Relaxed structures from a DFT study of Sc on Si's site at the coherent twin boundary on (111) in SiC (F-43m)

They can include metastable forms and reference structures, such as a clean host or a free molecule. Learned potentials proposed many of the starting structures, and made any amorphous part.

A guest at one site (C168ScSi167, charge -1), relaxed in r2SCAN:
336
Lattice="9.2414 -5.3355 0 0 10.671 0 0 0 35.2273" pbc="T T T"
C 7.68 -2.655 1.839
C 4.642 2.681 1.839
C 1.541 7.98 1.839
C 0.002 0.001 1.87
C 3.079 0.001 1.87
C 6.156 0.006 1.871
C 9.24 -0.006 1.871
C 1.541 2.667 1.87
C 7.708 2.67 1.871
C 3.083 5.329 1.871
C 6.166 5.341 1.871
C 4.614 8.006 1.871
Si 6.156 -3.549 2.503
Si 9.214 -3.54 2.494
Si 4.615 -0.885 2.507
Si 7.693 -0.887 2.503
Si 3.109 1.795 2.494
Si 6.167 1.786 2.503
Si 1.541 4.44 2.507
Si 4.63 4.448 2.503
Si 7.708 4.451 2.507
Si 0.004 7.106 2.503
Si 3.078 7.106 2.503
Si 1.541 9.75 2.494
C 9.07 -3.457 4.317
C 3.252 1.878 4.317
C 1.54 9.585 4.317
C 4.614 -0.885 4.392
C 7.678 -0.865 4.392
C 9.233 1.747 4.392
C 6.193 1.788 4.392
C 1.54 4.439 4.392
C 4.644 4.471 4.392
C 7.708 4.451 4.392
C 3.089 7.082 4.392
C 6.129 7.123 4.392
Si 7.677 -4.425 5.006
Si 6.152 -1.772 5.017
Si 9.212 -1.767 5.006
Sc 1.54 0.89 5.034
Si 4.645 0.91 5.006
Si 7.701 0.89 5.017
Si 3.11 3.569 5.006
Si 6.17 3.563 5.017
Si 1.54 6.215 5.017
Si 4.621 6.226 5.017
Si 0.005 8.863 5.006
Si 3.075 8.863 5.006
C 7.702 -4.445 6.911
C 3.079 -1.777 6.911
C 6.16 -1.777 6.912
C 4.62 0.891 6.911
C 7.701 0.89 6.912
C 0 3.557 6.911
C 3.08 3.557 6.911
C 6.162 3.559 6.912
C 1.54 6.225 6.912
C 4.62 6.226 6.912
C 0.001 8.894 6.911
C 1.54 0.89 7.145
Si 4.618 -2.666 7.538
Si 7.703 -2.668 7.54
Si 6.159 0.003 7.538
Si 9.24 -0.001 7.538
Si 4.618 2.668 7.54
Si 7.703 2.669 7.538
Si 3.081 5.334 7.538
Si 6.162 5.338 7.538
Si 1.54 8.007 7.54
Si 9.24 -5.335 7.578
Si 3.081 0 7.578
Si 1.54 2.67 7.578
C 4.623 -2.669 9.44
C 7.703 -2.668 9.443
C 6.164 0 9.44
C 9.24 0.004 9.44
C 4.618 2.667 9.443
C 7.698 2.667 9.44
C 3.081 5.34 9.44
C 6.157 5.335 9.44
C 1.54 8.007 9.443
C 3.102 -0.012 9.475
C 1.54 2.694 9.475
C 9.219 5.324 9.475
Si 3.085 -1.782 10.072
Si 6.162 -1.778 10.059
Si 9.24 -1.771 10.072
Si 1.54 0.89 10.05
Si 4.627 0.888 10.072
Si 7.701 0.89 10.059
Si 3.081 3.565 10.072
Si 6.159 3.557 10.059
Si 9.236 3.553 10.072
Si 1.54 6.228 10.059
Si 4.62 6.226 10.059
Si 7.694 6.223 10.072
C 7.696 -4.443 11.963
C 6.159 -1.777 11.955
C 9.236 -1.775 11.963
C 1.54 0.89 11.954
C 4.625 0.893 11.963
C 7.701 0.89 11.955
C 3.084 3.56 11.963
C 6.162 3.559 11.955
C 1.54 6.224 11.955
C 4.62 6.226 11.955
C -0.001 8.888 11.963
C 3.08 8.888 11.963
Si 6.158 -3.555 12.58
Si 1.54 -0.888 12.578
Si 4.62 -0.888 12.579
Si 7.698 -0.887 12.58
Si 0 1.779 12.578
Si 3.079 1.779 12.578
Si 6.162 1.781 12.58
Si 1.54 4.447 12.579
Si 4.622 4.448 12.58
Si 7.701 4.447 12.579
Si 0 7.112 12.58
Si 3.079 7.112 12.58
C 6.159 -3.555 14.472
C 1.54 -0.889 14.471
C 4.62 -0.889 14.472
C 7.699 -0.888 14.472
C -0.001 1.779 14.471
C 3.08 1.779 14.471
C 6.162 1.78 14.472
C 1.54 4.447 14.472
C 4.622 4.448 14.472
C 7.701 4.447 14.472
C -0.001 7.113 14.472
C 3.08 7.113 14.472
Si 4.619 -2.667 15.094
Si 7.7 -2.667 15.093
Si 0 0.001 15.093
Si 3.079 0.001 15.093
Si 6.16 0.001 15.094
Si 9.24 0 15.094
Si 1.54 2.668 15.093
Si 4.62 2.669 15.093
Si 7.701 2.668 15.094
Si 3.08 5.335 15.094
Si 6.161 5.337 15.094
Si 1.54 8.003 15.093
C 4.62 -2.667 16.985
C 7.7 -2.667 16.984
C -0.001 0 16.984
C 3.08 0 16.984
C 6.16 0.001 16.985
C 1.54 2.668 16.984
C 4.62 2.668 16.984
C 7.701 2.668 16.985
C -0.001 5.336 16.985
C 3.08 5.336 16.985
C 6.161 5.336 16.985
C 1.54 8.004 16.984
Si 7.701 -4.446 17.608
Si 3.08 -1.778 17.608
Si 6.16 -1.778 17.608
Si 1.54 0.89 17.608
Si 4.62 0.89 17.608
Si 7.7 0.89 17.608
Si -0.001 3.557 17.608
Si 3.08 3.557 17.608
Si 6.16 3.557 17.608
Si 1.54 6.225 17.608
Si 4.62 6.225 17.608
Si 0 8.893 17.608
C 7.701 -4.446 19.497
C 3.08 -1.778 19.497
C 6.16 -1.778 19.497
C 1.54 0.889 19.497
C 4.62 0.89 19.497
C 7.701 0.889 19.497
C -0.001 3.557 19.497
C 3.08 3.557 19.497
C 6.16 3.557 19.497
C 1.54 6.225 19.497
C 4.62 6.225 19.497
C 0 8.893 19.497
Si 6.161 -3.557 20.122
Si 1.54 -0.889 20.122
Si 4.62 -0.889 20.122
Si 7.701 -0.889 20.122
Si 0 1.779 20.122
Si 3.08 1.779 20.122
Si 6.16 1.779 20.122
Si 1.54 4.446 20.122
Si 4.62 4.446 20.122
Si 7.701 4.446 20.122
Si 0 7.114 20.122
Si 3.08 7.114 20.122
C 6.161 -3.557 22.009
C 1.54 -0.889 22.009
C 4.621 -0.889 22.009
C 7.701 -0.889 22.009
C 0 1.778 22.009
C 3.08 1.778 22.009
C 6.161 1.778 22.009
C 1.54 4.446 22.009
C 4.621 4.446 22.009
C 7.701 4.446 22.009
C 0 7.114 22.009
C 3.08 7.114 22.009
Si 4.621 -2.668 22.636
Si 7.701 -2.668 22.636
Si 0 0 22.636
Si 3.08 0 22.636
Si 6.161 0 22.636
Si 1.54 2.668 22.636
Si 4.621 2.668 22.636
Si 7.701 2.668 22.636
Si 0 5.335 22.636
Si 3.08 5.335 22.636
Si 6.161 5.335 22.636
Si 1.54 8.003 22.636
C 4.621 -2.668 24.521
C 7.701 -2.668 24.521
C 0 0 24.52
C 3.081 0 24.52
C 6.161 0 24.521
C 1.54 2.668 24.52
C 4.621 2.668 24.521
C 7.701 2.668 24.521
C 0 5.335 24.521
C 3.081 5.335 24.521
C 6.161 5.335 24.521
C 1.54 8.003 24.521
Si 7.701 -4.446 25.154
Si 3.081 -1.779 25.154
Si 6.161 -1.779 25.154
Si 1.54 0.889 25.154
Si 4.621 0.889 25.154
Si 7.701 0.889 25.154
Si 0 3.557 25.154
Si 3.081 3.557 25.154
Si 6.161 3.557 25.154
Si 1.54 6.225 25.154
Si 4.621 6.225 25.154
Si 0 8.892 25.154
C 7.702 -4.446 27.043
C 3.081 -1.779 27.043
C 6.161 -1.779 27.043
C 1.541 0.889 27.042
C 4.621 0.889 27.043
C 7.702 0.889 27.043
C 0 3.557 27.043
C 3.081 3.557 27.043
C 6.161 3.557 27.043
C 1.541 6.225 27.043
C 4.621 6.225 27.043
C 0.001 8.892 27.043
Si 4.621 -2.668 27.672
Si 7.702 -2.668 27.672
Si 0.001 0 27.671
Si 3.081 0 27.671
Si 6.162 0 27.672
Si 1.541 2.667 27.671
Si 4.621 2.668 27.672
Si 7.702 2.668 27.672
Si 0 5.335 27.672
Si 3.081 5.335 27.672
Si 6.161 5.336 27.672
Si 1.541 8.003 27.672
C 4.621 -2.668 29.553
C 7.702 -2.668 29.554
C 0.001 0 29.552
C 3.081 0 29.552
C 6.162 0 29.553
C 1.541 2.667 29.552
C 4.621 2.668 29.554
C 7.702 2.668 29.553
C 0 5.335 29.553
C 3.081 5.335 29.553
C 6.162 5.336 29.553
C 1.541 8.003 29.554
Si 6.161 -3.557 30.186
Si 1.541 -0.889 30.186
Si 4.62 -0.889 30.184
Si 7.702 -0.889 30.186
Si 0.001 1.778 30.186
Si 3.081 1.778 30.186
Si 6.162 1.778 30.186
Si 1.541 4.445 30.184
Si 4.621 4.447 30.186
Si 7.703 4.447 30.184
Si 0 7.114 30.186
Si 3.081 7.114 30.186
C 6.161 -3.556 32.067
C 1.541 -0.889 32.066
C 4.619 -0.888 32.062
C 7.701 -0.889 32.067
C 0.001 1.778 32.066
C 3.081 1.778 32.066
C 6.162 1.779 32.067
C 1.541 4.444 32.062
C 4.622 4.447 32.067
C 7.704 4.448 32.062
C 0.001 7.114 32.067
C 3.081 7.114 32.067
Si 7.702 -4.446 32.7
Si 3.081 -1.778 32.7
Si 6.158 -1.776 32.697
Si 1.541 0.889 32.702
Si 4.621 0.889 32.7
Si 7.702 0.889 32.702
Si 0.001 3.557 32.7
Si 3.081 3.557 32.7
Si 6.165 3.559 32.697
Si 1.541 6.221 32.697
Si 4.621 6.225 32.702
Si 0.001 8.893 32.7
C 7.702 -4.444 34.578
C 3.079 -1.778 34.578
C 6.153 -1.773 34.572
C 1.541 0.89 34.581
C 4.621 0.891 34.578
C 7.702 0.89 34.583
C -0.001 3.556 34.578
C 3.082 3.556 34.578
C 6.17 3.562 34.572
C 1.541 6.216 34.572
C 4.621 6.225 34.583
C 0.002 8.893 34.578
Si 4.618 -2.665 35.216
Si 7.692 -2.662 35.203
Si 0.001 0.001 35.218
Si 3.08 0.001 35.218
Si 6.158 0.003 35.216
Si 1.541 2.667 35.218
Si 4.631 2.674 35.203
Si 7.705 2.67 35.216
Si 0 5.332 35.216
Si 3.081 5.332 35.216
Si 6.165 5.338 35.216
Si 1.541 7.992 35.203

A guest at one site (C168ScSi167, charge -1), relaxed in r2SCAN:
336
Lattice="9.2414 -5.3355 0 0 10.671 0 0 0 35.2273" pbc="T T T"
C 4.621 -2.668 1.87
C 7.703 -2.668 1.87
C 0.001 0 1.872
C 3.081 0 1.872
C 6.162 0 1.872
C 1.541 2.667 1.872
C 4.622 2.667 1.872
C 7.702 2.667 1.87
C 0.001 5.335 1.87
C 3.081 5.335 1.872
C 6.162 5.335 1.87
C 1.541 8.004 1.87
Si 6.162 -3.557 2.501
Si 1.541 -0.889 2.504
Si 4.622 -0.889 2.504
Si 7.703 -0.89 2.503
Si 0.001 1.778 2.504
Si 3.081 1.778 2.505
Si 6.162 1.778 2.504
Si 1.541 4.446 2.504
Si 4.622 4.446 2.504
Si 7.702 4.446 2.503
Si 0.001 7.114 2.501
Si 3.081 7.114 2.503
C 6.162 -3.557 4.378
C 1.541 -0.89 4.385
C 4.622 -0.89 4.384
C 7.703 -0.89 4.383
C 0.001 1.778 4.385
C 3.081 1.778 4.385
C 6.162 1.778 4.384
C 1.541 4.446 4.384
C 4.622 4.446 4.384
C 7.701 4.446 4.383
C 0.001 7.114 4.378
C 3.081 7.115 4.383
Si 7.7 -4.446 5.014
Si 3.081 -1.778 5.019
Si 6.162 -1.781 5.014
Si 1.541 0.889 5.02
Si 4.622 0.889 5.02
Si 7.704 0.89 5.014
Si 0.001 3.557 5.019
Si 3.081 3.557 5.02
Si 6.162 3.557 5.019
Si 1.539 6.226 5.014
Si 4.623 6.226 5.014
Si 0 8.89 5.014
C 3.081 -1.778 6.898
C 6.164 -1.783 6.89
C 1.539 0.888 6.898
C 4.624 0.888 6.898
C 7.707 0.89 6.89
C 0.001 3.557 6.898
C 3.081 3.559 6.898
C 6.161 3.557 6.898
C 9.24 3.552 6.89
C 1.538 6.229 6.89
C 4.624 6.229 6.89
C 7.697 6.225 6.89
Si 4.623 -2.665 7.536
Si 7.703 -2.67 7.536
Si 3.081 0 7.541
Si 6.171 -0.006 7.525
Si 1.541 2.668 7.541
Si 4.621 2.667 7.541
Si 7.7 2.665 7.536
Si 0.003 5.336 7.536
Si 3.081 5.347 7.525
Si 6.159 5.335 7.537
Si 9.232 5.33 7.525
Si 1.539 8.006 7.536
C 4.624 -2.661 9.424
C 7.706 -2.674 9.424
C 3.081 0.002 9.425
C 6.184 -0.013 9.394
C 1.542 2.667 9.425
C 4.619 2.667 9.425
C 7.697 2.662 9.424
C 0.008 5.335 9.424
C 6.154 5.335 9.424
C 9.22 5.323 9.394
C 3.081 5.361 9.394
C 1.538 8.01 9.424
Si 1.512 0.873 10.048
Si 4.65 0.873 10.048
Si 3.081 3.59 10.048
Si 3.081 -1.772 10.059
Si 6.17 -1.78 10.057
Si 7.708 0.882 10.057
Si 0.006 3.554 10.059
Si 6.155 3.553 10.059
Si 9.233 3.555 10.057
Si 1.544 6.234 10.057
Si 4.618 6.234 10.057
Si 7.695 6.218 10.057
C 3.081 -1.771 11.943
C 6.185 -1.803 11.944
C 1.367 0.789 11.87
C 4.794 0.789 11.87
C 7.734 0.881 11.944
C 9.218 3.533 11.944
C 0.007 3.553 11.943
C 6.154 3.553 11.943
C 3.081 3.757 11.87
C 7.669 6.216 11.944
C 1.531 6.257 11.944
C 4.63 6.257 11.944
Si 6.161 -3.557 12.571
Si 9.217 -3.577 12.559
Si 4.65 -0.9 12.559
Si 7.711 -0.895 12.569
Sc 3.081 1.778 12.581
Si 6.185 1.759 12.559
Si 7.692 4.441 12.569
Si 1.546 4.477 12.559
Si 4.616 4.477 12.559
Si 0 7.114 12.571
Si 3.081 7.125 12.569
Si 1.511 9.771 12.559
C 6.161 -3.557 14.467
C 1.541 -0.889 14.464
C 4.62 -0.889 14.464
C 7.702 -0.89 14.464
C 0.001 1.779 14.464
C 6.16 1.779 14.464
C 1.54 4.445 14.464
C 4.621 4.445 14.464
C 7.7 4.446 14.464
C 0 7.114 14.467
C 3.081 7.115 14.464
C 3.08 1.778 14.69
Si 4.62 -2.666 15.088
Si 7.703 -2.669 15.088
Si 0.002 0.001 15.085
Si 3.081 0.001 15.127
Si 6.159 0.001 15.085
Si 1.541 2.667 15.127
Si 4.62 2.667 15.127
Si 7.699 2.667 15.088
Si 0.002 5.334 15.088
Si 3.081 5.333 15.085
Si 6.159 5.334 15.088
Si 1.541 8.005 15.088
C 7.699 -2.665 16.986
C 0.002 0.001 16.984
C 3.081 -0.024 17.02
C 6.16 0.001 16.984
C 9.238 0 16.986
C 1.52 2.679 17.02
C 4.641 2.679 17.02
C 7.703 2.67 16.986
C 3.081 5.334 16.984
C 6.164 5.336 16.986
C 1.541 8 16.986
C 4.62 8 16.986
Si 7.703 -4.444 17.605
Si 6.158 -1.778 17.605
Si 9.232 -1.773 17.622
Si 1.541 0.889 17.615
Si 4.62 0.889 17.615
Si 7.699 0.891 17.605
Si 3.081 3.556 17.615
Si 6.17 3.562 17.622
Si 1.539 6.222 17.605
Si 4.622 6.222 17.605
Si 0.003 8.893 17.605
Si 3.081 8.882 17.622
C 7.703 -4.445 19.502
C 6.159 -1.778 19.502
C 9.234 -1.774 19.514
C 1.539 0.888 19.509
C 4.622 0.888 19.509
C 7.7 0.89 19.502
C 3.081 3.558 19.509
C 6.169 3.561 19.514
C 1.54 6.223 19.502
C 4.621 6.223 19.502
C 0.002 8.893 19.502
C 3.081 8.884 19.514
Si 6.161 -3.557 20.122
Si 4.62 -0.891 20.127
Si 7.697 -0.887 20.128
Si -0.001 1.78 20.127
Si 3.081 1.778 20.127
Si 6.162 1.78 20.127
Si 1.538 4.446 20.127
Si 4.623 4.446 20.127
Si 7.706 4.449 20.128
Si 0 7.114 20.122
Si 3.081 7.109 20.128
Si 1.541 9.78 20.127
C 6.161 -3.557 22.016
C 1.541 -0.89 22.019
C 4.621 -0.89 22.019
C 7.699 -0.888 22.02
C 0 1.779 22.019
C 3.081 1.778 22.019
C 6.162 1.779 22.019
C 1.54 4.446 22.019
C 4.622 4.446 22.019
C 7.704 4.448 22.02
C 0 7.114 22.016
C 3.081 7.11 22.02
Si 7.701 -2.667 22.639
Si 0.002 0 22.642
Si 3.081 -0.001 22.64
Si 6.16 0 22.642
Si 1.54 2.668 22.64
Si 4.621 2.668 22.64
Si 7.702 2.668 22.639
Si -0.001 5.336 22.639
Si 3.081 5.334 22.642
Si 6.162 5.336 22.639
Si 1.541 8.002 22.639
Si 4.621 8.002 22.639
C 4.621 -2.669 24.53
C 7.701 -2.668 24.53
C 0.001 0 24.531
C 3.081 -0.001 24.53
C 6.161 0 24.531
C 1.541 2.667 24.53
C 4.621 2.667 24.53
C 7.702 2.668 24.53
C 0 5.335 24.53
C 3.081 5.334 24.531
C 6.162 5.335 24.53
C 1.541 8.002 24.53
Si 7.702 -4.446 25.158
Si 3.081 -1.779 25.158
Si 6.161 -1.779 25.158
Si 1.541 0.889 25.159
Si 4.621 0.889 25.159
Si 7.702 0.889 25.158
Si 0 3.557 25.158
Si 3.081 3.556 25.159
Si 6.162 3.557 25.158
Si 1.541 6.224 25.158
Si 4.621 6.224 25.158
Si 0.001 8.892 25.158
C 7.702 -4.447 27.052
C 3.081 -1.779 27.052
C 6.162 -1.779 27.052
C 1.541 0.889 27.052
C 4.621 0.889 27.052
C 7.702 0.889 27.052
C 0.001 3.557 27.052
C 3.081 3.556 27.052
C 6.162 3.557 27.052
C 1.541 6.224 27.052
C 4.622 6.224 27.052
C 0.001 8.892 27.052
Si 4.622 -2.668 27.675
Si 7.702 -2.668 27.675
Si 0.001 0 27.675
Si 3.081 -0.001 27.676
Si 6.162 0 27.675
Si 1.541 2.667 27.676
Si 4.622 2.667 27.676
Si 7.702 2.667 27.675
Si 0.001 5.335 27.675
Si 3.081 5.335 27.675
Si 6.162 5.335 27.675
Si 1.541 8.003 27.675
C 4.622 -2.668 29.562
C 7.702 -2.668 29.562
C 0.001 0 29.562
C 3.081 -0.001 29.562
C 6.162 0 29.562
C 1.541 2.667 29.562
C 4.622 2.667 29.562
C 7.702 2.667 29.562
C 0.001 5.335 29.562
C 3.081 5.335 29.562
C 6.162 5.335 29.562
C 1.541 8.003 29.562
Si 6.162 -3.557 30.189
Si 1.541 -0.89 30.189
Si 4.622 -0.89 30.189
Si 7.702 -0.89 30.189
Si 0.001 1.778 30.189
Si 3.081 1.778 30.189
Si 6.162 1.778 30.189
Si 1.541 4.446 30.189
Si 4.622 4.446 30.189
Si 7.702 4.446 30.189
Si 0.001 7.114 30.189
Si 3.081 7.114 30.189
C 6.162 -3.557 32.074
C 1.541 -0.89 32.074
C 4.622 -0.89 32.074
C 7.702 -0.89 32.074
C 0.001 1.778 32.074
C 3.082 1.778 32.075
C 6.162 1.778 32.074
C 1.541 4.446 32.074
C 4.622 4.446 32.074
C 7.702 4.446 32.074
C 0.001 7.114 32.074
C 3.082 7.114 32.074
Si 7.702 -4.447 32.703
Si 3.082 -1.779 32.703
Si 6.162 -1.779 32.703
Si 1.541 0.889 32.703
Si 4.622 0.889 32.703
Si 7.702 0.889 32.703
Si 0.001 3.557 32.703
Si 3.082 3.557 32.703
Si 6.162 3.557 32.703
Si 1.541 6.224 32.703
Si 4.622 6.224 32.703
Si 0.001 8.892 32.703
C 7.702 -4.447 34.586
C 3.082 -1.778 34.586
C 6.162 -1.779 34.586
C 1.541 0.889 34.587
C 4.622 0.889 34.587
C 7.702 0.889 34.586
C 0.001 3.557 34.586
C 3.082 3.557 34.587
C 6.162 3.557 34.586
C 1.541 6.225 34.586
C 4.622 6.225 34.586
C 0.001 8.892 34.586
Si 4.622 -2.668 35.216
Si 7.703 -2.668 35.216
Si 0.001 0 35.217
Si 3.082 0 35.217
Si 6.162 0 35.217
Si 1.541 2.667 35.217
Si 4.622 2.667 35.217
Si 7.702 2.667 35.216
Si 0.001 5.335 35.216
Si 3.082 5.335 35.217
Si 6.162 5.335 35.216
Si 1.542 8.003 35.216
